Relaxed structures from a DFT study of these cases:
- bis(ethylbenzene)molybdenum adsorbed on a full inhibitor layer of ethanol (bound by EtOH → C2H5O* + ½ H2; 6.7 per nm²) on bare TiN(100)
- the reaction [C2H5O]* + Mo(PhEt)2 → [C2H5O]Mo(PhEt)* + PhEt (Mo(PhEt)2 = bis(ethylbenzene)molybdenum) at a full inhibitor layer of ethanol (bound by EtOH → C2H5O* + ½ H2; 6.7 per nm²) on bare TiN(100)
- the reaction Mo(PhEt)2 → Mo(PhEt)* + PhEt* (Mo(PhEt)2 = bis(ethylbenzene)molybdenum) at a full inhibitor layer of ethanol (bound by EtOH → C2H5O* + ½ H2; 6.7 per nm²) on bare TiN(100)
- the reaction Mo(PhEt)2 → C16H19Mo* + H* (by C-H scission, on the surface's metal atoms; Mo(PhEt)2 = bis(ethylbenzene)molybdenum) at a full inhibitor layer of ethanol (bound by EtOH → C2H5O* + ½ H2; 6.7 per nm²) on bare TiN(100)
- bis(ethylbenzene)molybdenum adsorbed on a full inhibitor layer of ethanol (bound by EtOH → C2H5O* + ½ H2; 6.7 per nm²), less one molecule per cell, on bare TiN(100)
- the reaction [C2H5O]* + Mo(PhEt)2 → [C2H5O]Mo(PhEt)* + PhEt (Mo(PhEt)2 = bis(ethylbenzene)molybdenum) at a full inhibitor layer of ethanol (bound by EtOH → C2H5O* + ½ H2; 6.7 per nm²), less one molecule per cell, on bare TiN(100)
- the reaction Mo(PhEt)2 → Mo(PhEt)* + PhEt* (Mo(PhEt)2 = bis(ethylbenzene)molybdenum) at a full inhibitor layer of ethanol (bound by EtOH → C2H5O* + ½ H2; 6.7 per nm²), less one molecule per cell, on bare TiN(100)

They can include metastable forms and reference structures, such as a clean host or a free molecule. Learned potentials proposed many of the starting structures, and made any amorphous part.

A slab (C38H75MoN80O11Ti80), relaxed in r2SCAN+rVV10 with the first 80 atoms held:
285
Lattice="13.3585 0 0 0 13.3585 0 0 0 30" pbc="T T F"
N 0 0 6
N 6.679 0 6
Ti 4.676 0.668 6
Ti 11.355 0.668 6
N 2.672 1.336 6
N 9.351 1.336 6
Ti 0.668 2.004 6
Ti 7.347 2.004 6
N 5.343 2.672 6
N 12.023 2.672 6
Ti 3.34 3.34 6
Ti 10.019 3.34 6
N 1.336 4.008 6
N 8.015 4.008 6
Ti 6.011 4.676 6
Ti 12.691 4.676 6
N 4.008 5.343 6
N 10.687 5.343 6
Ti 2.004 6.011 6
Ti 8.683 6.011 6
N 0 6.679 6
N 6.679 6.679 6
Ti 4.676 7.347 6
Ti 11.355 7.347 6
N 2.672 8.015 6
N 9.351 8.015 6
Ti 0.668 8.683 6
Ti 7.347 8.683 6
N 5.343 9.351 6
N 12.023 9.351 6
Ti 3.34 10.019 6
Ti 10.019 10.019 6
N 1.336 10.687 6
N 8.015 10.687 6
Ti 6.011 11.355 6
Ti 12.691 11.355 6
N 4.008 12.023 6
N 10.687 12.023 6
Ti 2.004 12.691 6
Ti 8.683 12.691 6
Ti 0 0 8.112
Ti 6.679 0 8.112
N 4.676 0.668 8.112
N 11.355 0.668 8.112
Ti 2.672 1.336 8.112
Ti 9.351 1.336 8.112
N 0.668 2.004 8.112
N 7.347 2.004 8.112
Ti 5.343 2.672 8.112
Ti 12.023 2.672 8.112
N 3.34 3.34 8.112
N 10.019 3.34 8.112
Ti 1.336 4.008 8.112
Ti 8.015 4.008 8.112
N 6.011 4.676 8.112
N 12.691 4.676 8.112
Ti 4.008 5.343 8.112
Ti 10.687 5.343 8.112
N 2.004 6.011 8.112
N 8.683 6.011 8.112
Ti 0 6.679 8.112
Ti 6.679 6.679 8.112
N 4.676 7.347 8.112
N 11.355 7.347 8.112
Ti 2.672 8.015 8.112
Ti 9.351 8.015 8.112
N 0.668 8.683 8.112
N 7.347 8.683 8.112
Ti 5.343 9.351 8.112
Ti 12.023 9.351 8.112
N 3.34 10.019 8.112
N 10.019 10.019 8.112
Ti 1.336 10.687 8.112
Ti 8.015 10.687 8.112
N 6.011 11.355 8.112
N 12.691 11.355 8.112
Ti 4.008 12.023 8.112
Ti 10.687 12.023 8.112
N 2.004 12.691 8.112
N 8.683 12.691 8.112
Ti 4.672 0.643 10.225
Ti 0.688 1.995 10.223
Ti 7.351 2 10.23
N 5.346 2.674 10.244
Ti 3.337 3.333 10.231
Ti 10.014 3.366 10.225
N 1.336 4.017 10.235
Ti 6.017 4.711 10.224
Ti 12.663 4.656 10.216
Ti 2.046 6.034 10.221
Ti 8.677 5.979 10.218
N 0.005 6.67 10.232
Ti 4.666 7.317 10.219
Ti 11.351 7.355 10.214
N 9.345 8.011 10.228
Ti 0.666 8.681 10.213
Ti 7.342 8.682 10.221
N 12.021 9.347 10.249
N 5.345 9.353 10.24
Ti 3.338 9.995 10.215
Ti 10.018 10.032 10.21
N 1.338 10.692 10.225
Ti 12.675 11.332 10.212
Ti 6.023 11.396 10.216
Ti 2.038 12.713 10.205
Ti 8.653 12.673 10.223
N 6.676 0.009 10.264
Ti 11.36 0.708 10.281
N 2.682 1.338 10.258
N 9.351 1.336 10.265
N 12.027 2.675 10.262
N 8.008 4.003 10.266
N 4.012 5.334 10.269
N 10.684 5.352 10.259
N 6.682 6.686 10.264
N 2.672 8.015 10.253
N 8.01 10.684 10.261
N 4.01 12.011 10.266
N 10.684 12.041 10.253
N 0.003 13.351 10.254
Ti 5.345 2.665 12.21
Ti 1.352 3.995 12.228
Ti 13.35 6.7 12.197
Ti 9.356 8.022 12.199
Ti 5.339 9.345 12.206
Ti 1.324 10.656 12.199
N 4.671 0.667 12.32
N 11.364 0.69 12.328
Ti 9.3 1.342 12.278
N 0.702 2.003 12.304
N 7.338 1.994 12.338
N 3.345 3.33 12.32
N 10.022 3.349 12.292
N 6.009 4.672 12.303
N 12.703 4.707 12.296
N 1.994 6.015 12.328
N 8.679 6.024 12.317
N 4.673 7.364 12.303
N 11.357 7.356 12.3
N 0.658 8.682 12.316
N 7.348 8.691 12.289
N 3.328 9.983 12.278
N 10.028 10.02 12.292
N 6.009 11.342 12.32
N 12.703 11.355 12.311
Ti 10.706 12 12.278
N 1.988 12.675 12.309
N 8.676 12.693 12.306
Ti 0.053 13.344 12.27
Ti 12.025 2.683 12.471
Ti 10.702 5.353 12.54
Ti 12.016 9.351 12.517
Ti 8.007 10.685 12.535
Ti 4 12 12.488
Ti 2.673 1.33 12.575
Ti 8.016 4.037 12.551
Ti 4.013 5.341 12.553
Ti 6.689 6.698 12.554
Ti 2.669 8.015 12.589
Ti 6.665 13.348 12.64
O 3.793 11.751 14.304
Mo 11.455 0.854 14.424
O 2.714 1.317 14.412
O 12.176 2.779 14.403
O 7.975 3.923 14.36
H 0.919 4.727 14.366
O 4.075 5.245 14.368
O 10.666 5.494 14.363
O 6.649 6.89 14.368
O 2.584 8.008 14.41
O 11.979 9.371 14.355
O 8.144 10.519 14.351
H 10.608 11.186 14.405
O 6.651 13.299 14.444
H 2.348 10.348 14.687
H 1.434 3.05 14.834
H 4.632 1.8 14.948
H 10.198 7.404 14.903
H 1.878 12.061 14.911
H 8.796 12.864 14.911
H 6.106 8.762 15.028
H 9.805 9.516 15.004
C 10.828 12.097 14.955
H 8.151 2.023 15.083
C 0.851 3.93 15.117
H 8.914 6.194 15.147
H 8.288 8.618 15.071
C 2.694 11.334 15.051
H 12.95 11.661 15.067
C 9.994 6.37 15.226
H 4.894 7.486 15.222
H 12.59 7.643 15.244
H 0.41 8.963 15.226
C 8.736 9.606 15.237
C 3.766 1.246 15.34
H 6.583 2.753 15.302
C 7.658 2.971 15.329
H 4.75 3.562 15.27
H 5.849 4.946 15.309
H 1.074 6.938 15.3
C 5.968 7.694 15.291
C 9.794 13.01 15.293
H 4.098 0.212 15.404
C 12.771 3.576 15.418
C 4.8 4.647 15.404
H 2.677 6.242 15.397
C 12.704 8.734 15.36
C 12.168 12.344 15.373
H 12.159 4.472 15.526
C 2.133 7.18 15.454
H 5.4 12.175 15.586
C 6.408 12.586 15.639
H 7.091 11.741 15.662
H 1.306 4.363 16.011
C 10.079 0.703 16.215
C 12.442 0.041 16.306
H 1.204 13.227 16.251
H 12.732 3.009 16.35
H 9.309 1.395 16.508
C 3.045 11.205 16.523
H 2.753 2.656 16.632
C 3.382 1.773 16.713
C 8.057 3.463 16.706
C 10.459 6.206 16.661
C 6.486 7.449 16.699
C 12.252 9.141 16.75
C 8.574 10.028 16.688
H 3.84 10.467 16.655
C 11.365 0.833 16.756
H 6.033 1.014 16.806
H 9.143 3.559 16.767
C 4.267 4.984 16.787
H 11.523 6.428 16.763
H 7.543 7.69 16.775
C 2.32 7.822 16.811
C 6.583 0.077 16.881
C 0.43 0.237 16.922
H 7.623 4.447 16.895
H 3.238 4.655 16.919
H 1.737 8.737 16.911
H 11.194 8.924 16.893
H 12.402 10.209 16.916
H 9.043 10.998 16.861
H 3.386 12.159 16.93
H 0.618 1.308 17.033
H 10.289 5.187 17.006
H 4.304 6.051 16.99
H 6.367 6.402 16.972
H 3.37 8.076 16.976
H 7.522 10.088 16.97
H 7.631 0.306 17.071
H 2.176 10.882 17.098
H 2.845 1.024 17.293
H 4.274 2.05 17.278
H 9.902 6.882 17.316
H 9.054 9.299 17.346
H 11.571 1.655 17.434
H 5.94 8.058 17.424
H 7.72 2.776 17.485
H 4.879 4.475 17.537
H 12.819 8.583 17.499
H 2.009 7.123 17.592
H 6.2 12.886 17.746
H 0.314 11.847 18.206
C 0.519 12.916 18.29
H 12.07 4.13 18.449
H 0.85 2.873 18.634
H 1.512 13.034 18.731
C 12.946 4.6 18.882
C 0.781 3.898 18.983
H 13.145 13.338 18.981
C 12.859 5.913 19.338
H 11.914 6.435 19.257
C 1.891 4.519 19.547
H 2.829 3.982 19.632
H 1.133 8.591 19.636
H 11.983 8.631 19.626
C 0.606 6.55 19.899
C 1.8 5.827 19.999
H 2.671 6.307 20.436
C 0.572 7.986 20.361
C 12.548 8.593 20.559
H 12.634 9.617 20.925
H 11.964 8.023 21.284
H 1.141 8.058 21.293

A slab (C22H55N80O11Ti80), relaxed in r2SCAN+rVV10 with the first 80 atoms held:
248
Lattice="13.3585 0 0 0 13.3585 0 0 0 25" pbc="T T F"
N 0 0 6
N 6.679 0 6
Ti 4.676 0.668 6
Ti 11.355 0.668 6
N 2.672 1.336 6
N 9.351 1.336 6
Ti 0.668 2.004 6
Ti 7.347 2.004 6
N 5.343 2.672 6
N 12.023 2.672 6
Ti 3.34 3.34 6
Ti 10.019 3.34 6
N 1.336 4.008 6
N 8.015 4.008 6
Ti 6.011 4.676 6
Ti 12.691 4.676 6
N 4.008 5.343 6
N 10.687 5.343 6
Ti 2.004 6.011 6
Ti 8.683 6.011 6
N 0 6.679 6
N 6.679 6.679 6
Ti 4.676 7.347 6
Ti 11.355 7.347 6
N 2.672 8.015 6
N 9.351 8.015 6
Ti 0.668 8.683 6
Ti 7.347 8.683 6
N 5.343 9.351 6
N 12.023 9.351 6
Ti 3.34 10.019 6
Ti 10.019 10.019 6
N 1.336 10.687 6
N 8.015 10.687 6
Ti 6.011 11.355 6
Ti 12.691 11.355 6
N 4.008 12.023 6
N 10.687 12.023 6
Ti 2.004 12.691 6
Ti 8.683 12.691 6
Ti 0 0 8.112
Ti 6.679 0 8.112
N 4.676 0.668 8.112
N 11.355 0.668 8.112
Ti 2.672 1.336 8.112
Ti 9.351 1.336 8.112
N 0.668 2.004 8.112
N 7.347 2.004 8.112
Ti 5.343 2.672 8.112
Ti 12.023 2.672 8.112
N 3.34 3.34 8.112
N 10.019 3.34 8.112
Ti 1.336 4.008 8.112
Ti 8.015 4.008 8.112
N 6.011 4.676 8.112
N 12.691 4.676 8.112
Ti 4.008 5.343 8.112
Ti 10.687 5.343 8.112
N 2.004 6.011 8.112
N 8.683 6.011 8.112
Ti 0 6.679 8.112
Ti 6.679 6.679 8.112
N 4.676 7.347 8.112
N 11.355 7.347 8.112
Ti 2.672 8.015 8.112
Ti 9.351 8.015 8.112
N 0.668 8.683 8.112
N 7.347 8.683 8.112
Ti 5.343 9.351 8.112
Ti 12.023 9.351 8.112
N 3.34 10.019 8.112
N 10.019 10.019 8.112
Ti 1.336 10.687 8.112
Ti 8.015 10.687 8.112
N 6.011 11.355 8.112
N 12.691 11.355 8.112
Ti 4.008 12.023 8.112
Ti 10.687 12.023 8.112
N 2.004 12.691 8.112
N 8.683 12.691 8.112
Ti 4.676 0.64 10.221
Ti 11.361 0.709 10.215
N 9.349 1.333 10.242
Ti 0.67 2.004 10.22
Ti 7.35 2.008 10.229
N 5.346 2.674 10.246
Ti 3.34 3.331 10.224
Ti 10.023 3.367 10.224
N 1.333 4.02 10.238
Ti 12.652 4.64 10.216
Ti 6.018 4.713 10.223
Ti 2.042 6.04 10.218
Ti 8.675 5.981 10.23
N 0.003 6.667 10.237
Ti 4.67 7.321 10.224
Ti 11.353 7.361 10.224
N 9.347 8.006 10.238
Ti 0.668 8.684 10.219
Ti 7.348 8.684 10.231
N 5.345 9.352 10.246
Ti 3.337 10.008 10.223
Ti 10.015 10.019 10.225
N 1.34 10.698 10.23
Ti 12.68 11.314 10.216
Ti 6.02 11.386 10.224
N 10.682 12.033 10.235
Ti 2.041 12.722 10.211
Ti 8.643 12.66 10.208
N 0.002 13.348 10.235
N 6.677 0.007 10.264
N 2.676 1.342 10.257
N 12.02 2.669 10.263
N 8.012 4.003 10.263
N 4.01 5.337 10.268
N 10.684 5.352 10.266
N 6.682 6.686 10.266
N 2.675 8.021 10.258
N 12.02 9.346 10.257
N 8.012 10.68 10.26
N 4.011 12.016 10.267
Ti 13.351 0.014 12.206
Ti 9.357 1.333 12.214
Ti 5.34 2.669 12.215
Ti 1.329 3.992 12.215
Ti 13.356 6.702 12.207
Ti 9.361 8.025 12.218
Ti 5.344 9.351 12.217
Ti 1.329 10.678 12.208
Ti 10.689 12.007 12.208
N 11.348 0.65 12.341
N 4.67 0.683 12.315
N 0.664 2.001 12.296
N 7.348 2.002 12.298
N 3.332 3.329 12.308
N 10.026 3.324 12.308
N 6.017 4.666 12.309
N 12.703 4.674 12.314
N 1.988 6.014 12.326
N 8.679 6.02 12.309
N 4.671 7.364 12.317
N 11.365 7.363 12.315
N 0.662 8.687 12.305
N 7.35 8.689 12.312
N 3.334 10.01 12.303
N 10.027 10.018 12.321
N 6.021 11.342 12.309
N 12.693 11.367 12.336
N 1.987 12.69 12.316
N 8.695 12.695 12.319
Ti 10.712 5.326 12.531
Ti 3.989 5.351 12.539
Ti 3.991 12.032 12.53
Ti 6.694 0.001 12.577
Ti 2.669 1.343 12.565
Ti 12.026 2.655 12.603
Ti 8.004 4.008 12.565
Ti 6.692 6.685 12.587
Ti 2.672 8.03 12.574
Ti 12.029 9.358 12.578
Ti 8.01 10.686 12.589
O 4.007 11.844 14.348
O 6.654 0.108 14.375
O 2.525 1.294 14.386
O 12.085 2.626 14.401
O 8.063 3.856 14.37
O 4.011 5.16 14.356
O 10.72 5.492 14.356
O 6.657 6.792 14.385
O 2.545 8.011 14.396
O 12.162 9.461 14.408
O 8.102 10.586 14.393
H 4.414 3.187 14.736
H 10.247 7.46 14.68
H 4.397 9.865 14.716
H 0.002 4.918 14.919
H 0.651 0.755 15.021
H 1.171 3.559 15.023
H 12.981 11.252 14.982
H 8.505 1.978 15.065
H 9.834 3.158 15.094
H 5.716 4.343 15.137
H 1.959 6.189 15.096
H 0.69 7.443 15.069
H 0.708 9.851 15.071
H 1.898 12.837 15.081
C 4.629 4.187 15.158
C 10.131 6.473 15.165
H 8.4 8.743 15.224
H 9.813 9.81 15.205
C 13.027 10.183 15.245
C 4.578 10.86 15.165
H 5.664 11.023 15.214
C 1.713 0.547 15.254
H 4.924 0.661 15.303
H 6.214 1.882 15.284
C 8.761 3.035 15.268
H 9.057 6.265 15.254
C 1.76 7.25 15.279
H 6.162 8.542 15.318
C 6.007 0.807 15.404
H 4.931 7.264 15.361
C 6.008 7.457 15.437
C 8.726 9.786 15.362
C 0.317 4.055 15.505
C 12.51 3.098 15.645
H 11.671 3.614 16.13
H 12.782 2.239 16.274
H 11.87 6.741 16.403
H 0.651 4.409 16.485
C 10.803 6.539 16.522
H 2.875 10.712 16.47
C 3.952 10.874 16.546
H 3.026 4.036 16.59
C 4.1 4.225 16.578
C 2.003 0.895 16.7
C 8.405 3.387 16.7
C 2.07 7.589 16.723
C 12.659 9.999 16.704
C 6.497 0.339 16.76
C 6.552 7.006 16.779
C 8.379 10.258 16.76
H 7.568 0.519 16.867
H 3.051 0.692 16.928
H 1.808 1.95 16.897
H 7.341 3.233 16.889
H 8.638 4.435 16.895
H 6.471 5.922 16.876
H 7.604 7.278 16.889
H 3.123 7.393 16.935
H 1.866 8.638 16.936
H 7.303 10.194 16.936
H 11.642 10.353 16.886
H 8.685 11.297 16.896
H 6.319 12.629 16.881
H 4.284 5.199 17.033
H 12.713 8.948 16.988
H 4.123 11.833 17.039
H 10.687 5.596 17.062
H 10.368 7.339 17.127
H 4.59 3.46 17.186
H 4.375 10.081 17.167
H 13.341 10.567 17.342
H 1.382 0.294 17.37
H 8.973 2.767 17.399
H 1.463 6.975 17.394
H 8.887 9.643 17.506
H 5.976 0.874 17.558
H 5.99 7.473 17.592

A slab (C38H75MoN80O11Ti80), relaxed in r2SCAN+rVV10 with the first 80 atoms held:
285
Lattice="13.3585 0 0 0 13.3585 0 0 0 30" pbc="T T F"
N 0 0 6
N 6.679 0 6
Ti 4.676 0.668 6
Ti 11.355 0.668 6
N 2.672 1.336 6
N 9.351 1.336 6
Ti 0.668 2.004 6
Ti 7.347 2.004 6
N 5.343 2.672 6
N 12.023 2.672 6
Ti 3.34 3.34 6
Ti 10.019 3.34 6
N 1.336 4.008 6
N 8.015 4.008 6
Ti 6.011 4.676 6
Ti 12.691 4.676 6
N 4.008 5.343 6
N 10.687 5.343 6
Ti 2.004 6.011 6
Ti 8.683 6.011 6
N 0 6.679 6
N 6.679 6.679 6
Ti 4.676 7.347 6
Ti 11.355 7.347 6
N 2.672 8.015 6
N 9.351 8.015 6
Ti 0.668 8.683 6
Ti 7.347 8.683 6
N 5.343 9.351 6
N 12.023 9.351 6
Ti 3.34 10.019 6
Ti 10.019 10.019 6
N 1.336 10.687 6
N 8.015 10.687 6
Ti 6.011 11.355 6
Ti 12.691 11.355 6
N 4.008 12.023 6
N 10.687 12.023 6
Ti 2.004 12.691 6
Ti 8.683 12.691 6
Ti 0 0 8.112
Ti 6.679 0 8.112
N 4.676 0.668 8.112
N 11.355 0.668 8.112
Ti 2.672 1.336 8.112
Ti 9.351 1.336 8.112
N 0.668 2.004 8.112
N 7.347 2.004 8.112
Ti 5.343 2.672 8.112
Ti 12.023 2.672 8.112
N 3.34 3.34 8.112
N 10.019 3.34 8.112
Ti 1.336 4.008 8.112
Ti 8.015 4.008 8.112
N 6.011 4.676 8.112
N 12.691 4.676 8.112
Ti 4.008 5.343 8.112
Ti 10.687 5.343 8.112
N 2.004 6.011 8.112
N 8.683 6.011 8.112
Ti 0 6.679 8.112
Ti 6.679 6.679 8.112
N 4.676 7.347 8.112
N 11.355 7.347 8.112
Ti 2.672 8.015 8.112
Ti 9.351 8.015 8.112
N 0.668 8.683 8.112
N 7.347 8.683 8.112
Ti 5.343 9.351 8.112
Ti 12.023 9.351 8.112
N 3.34 10.019 8.112
N 10.019 10.019 8.112
Ti 1.336 10.687 8.112
Ti 8.015 10.687 8.112
N 6.011 11.355 8.112
N 12.691 11.355 8.112
Ti 4.008 12.023 8.112
Ti 10.687 12.023 8.112
N 2.004 12.691 8.112
N 8.683 12.691 8.112
Ti 4.68 0.638 10.221
Ti 11.353 0.705 10.235
Ti 0.679 1.999 10.219
Ti 7.357 1.998 10.24
N 5.35 2.671 10.242
Ti 3.343 3.325 10.217
Ti 10.011 3.365 10.228
N 1.333 4.018 10.231
Ti 6.021 4.709 10.224
Ti 12.654 4.651 10.222
Ti 2.042 6.038 10.209
Ti 8.666 5.987 10.225
N 0.001 6.669 10.229
Ti 4.674 7.322 10.223
Ti 11.352 7.369 10.216
N 9.344 8.011 10.234
Ti 0.665 8.684 10.216
Ti 7.343 8.686 10.232
N 5.343 9.352 10.244
Ti 3.339 10.007 10.223
Ti 10.01 10.029 10.227
N 1.339 10.697 10.23
Ti 12.679 11.32 10.217
Ti 6.026 11.381 10.23
N 10.683 12.034 10.234
Ti 2.042 12.718 10.21
Ti 8.649 12.663 10.221
N 0.001 13.35 10.237
N 6.68 0.005 10.269
N 2.681 1.337 10.253
N 9.351 1.333 10.256
N 12.021 2.673 10.263
N 8.01 4.002 10.267
N 4.012 5.335 10.264
N 10.68 5.354 10.268
N 6.678 6.687 10.262
N 2.674 8.019 10.258
N 12.018 9.351 10.254
N 8.012 10.681 10.264
N 4.014 12.013 10.27
Ti 13.351 0.022 12.213
Ti 5.345 2.667 12.22
Ti 1.339 3.987 12.202
Ti 13.35 6.689 12.202
Ti 9.35 8.032 12.212
Ti 5.342 9.35 12.22
Ti 1.327 10.676 12.205
Ti 10.698 12.017 12.218
N 4.677 0.673 12.314
Ti 9.369 1.331 12.256
N 0.677 2.002 12.308
N 7.349 2 12.321
N 3.33 3.319 12.288
N 10.017 3.342 12.314
N 6.019 4.666 12.296
N 12.706 4.689 12.347
N 1.993 6.004 12.302
N 8.662 6.037 12.297
N 4.665 7.356 12.321
N 11.361 7.375 12.291
N 0.659 8.686 12.295
N 7.343 8.684 12.314
N 3.323 10.002 12.3
N 10.024 10.018 12.328
N 6.027 11.335 12.316
N 12.696 11.366 12.34
N 1.994 12.686 12.308
N 8.697 12.692 12.336
N 11.366 0.658 12.355
Ti 12.031 2.688 12.428
Ti 2.68 1.337 12.549
Ti 3.983 5.345 12.505
Ti 10.688 5.356 12.487
Ti 3.991 12.028 12.53
Ti 8.01 4.007 12.55
Ti 6.683 6.68 12.601
Ti 2.66 8.013 12.552
Ti 12.025 9.351 12.566
Ti 8.019 10.675 12.638
Ti 6.691 13.351 12.581
O 4.007 5.071 14.33
O 10.622 5.628 14.308
O 6.62 0.067 14.393
O 2.603 1.233 14.379
O 12.073 2.712 14.43
H 4.762 3.154 14.402
O 8.075 3.965 14.372
O 6.572 6.765 14.412
O 2.464 7.885 14.379
O 12.173 9.402 14.401
H 4.507 9.794 14.45
O 8.133 10.58 14.429
O 4.004 11.783 14.357
H 10.675 12.335 14.64
H 10.194 7.607 14.652
H 1.755 6.024 14.833
H 1.727 12.792 14.807
H 1.274 3.458 14.916
H 0.555 7.344 14.921
H 13.248 11.068 14.907
C 4.732 4.09 15.009
H 12.338 4.683 14.955
H 4.694 7.325 15.014
H 0.76 9.533 15.039
H 4.965 1.061 15.072
H 5.77 4.42 15.125
C 10.053 6.61 15.119
C 1.609 7.069 15.135
C 4.549 10.713 15.07
C 1.768 0.461 15.198
H 0.754 0.885 15.151
H 8.973 6.429 15.203
H 9.892 9.878 15.21
C 13.142 10.014 15.211
C 5.735 7.432 15.333
H 5.991 8.498 15.31
H 5.608 10.916 15.281
C 5.996 0.847 15.381
H 8.852 2.418 15.44
C 12.529 3.689 15.357
H 9.814 3.971 15.407
H 6.534 1.805 15.456
C 8.795 3.543 15.471
C 10.68 12.948 15.54
H 8.533 13.256 15.519
C 8.919 10.258 15.551
Mo 10.847 1.735 15.81
C 0.604 3.513 15.782
H 12.834 12.852 15.804
H 8.095 8.307 15.939
C 9.448 0.064 16.078
H 3.138 3.216 16.147
H 2.713 10.243 16.073
H 9.104 11.171 16.118
C 11.901 13.206 16.218
H 11.883 3.627 16.281
C 4.09 3.711 16.324
C 3.761 10.41 16.329
H 0.747 2.603 16.36
H 0.917 4.361 16.395
H 11.802 6.781 16.359
C 10.727 6.628 16.479
C 8.236 9.257 16.451
H 3.28 0.012 16.639
C 2.267 0.41 16.629
C 1.881 7.202 16.619
C 5.979 0.143 16.726
C 5.894 6.904 16.746
C 12.767 9.939 16.677
H 5.351 12.615 16.68
C 8.147 3.972 16.776
H 7.992 5.051 16.767
H 5.625 5.852 16.809
H 2.897 6.869 16.842
H 4.141 9.501 16.802
H 7.262 9.63 16.774
H 4.73 3.02 16.875
H 7.176 3.491 16.914
H 11.811 10.434 16.853
H 3.919 4.588 16.951
H 10.565 5.681 16.999
H 1.768 8.234 16.954
H 12.69 8.9 17.001
H 3.818 11.227 17.05
H 6.976 13.189 17.033
H 2.284 1.396 17.095
H 6.915 7.022 17.111
H 10.333 7.432 17.101
H 1.186 6.577 17.188
H 1.631 13.107 17.226
C 9.449 0.783 17.303
H 8.847 9.094 17.342
H 0.167 10.437 17.288
C 11.899 0.651 17.388
H 5.234 7.462 17.417
H 5.572 0.812 17.491
H 8.788 3.711 17.621
H 8.524 1.199 17.685
H 12.846 0.941 17.834
C 10.67 1.152 17.934
H 11.246 3.932 18.476
H 12.617 2.912 18.911
C 10.67 1.97 19.201
C 11.597 3.183 19.191
H 9.647 2.296 19.406
H 1.563 2.472 19.356
H 3.732 7.456 19.403
H 3.866 1.589 19.547
C 2.394 3.154 19.504
H 1.148 4.904 19.502
H 2.006 7.152 19.485
C 3.686 2.656 19.614
C 2.162 4.522 19.584
C 4.746 3.537 19.797
C 3.215 5.417 19.775
H 5.759 3.159 19.871
C 4.51 4.904 19.873
C 2.964 6.89 19.94
H 10.952 1.312 20.032
H 5.343 5.588 20.008
H 11.639 3.653 20.176
C 2.964 7.308 21.412
H 2.784 8.379 21.516
H 3.921 7.076 21.882
H 2.187 6.774 21.963
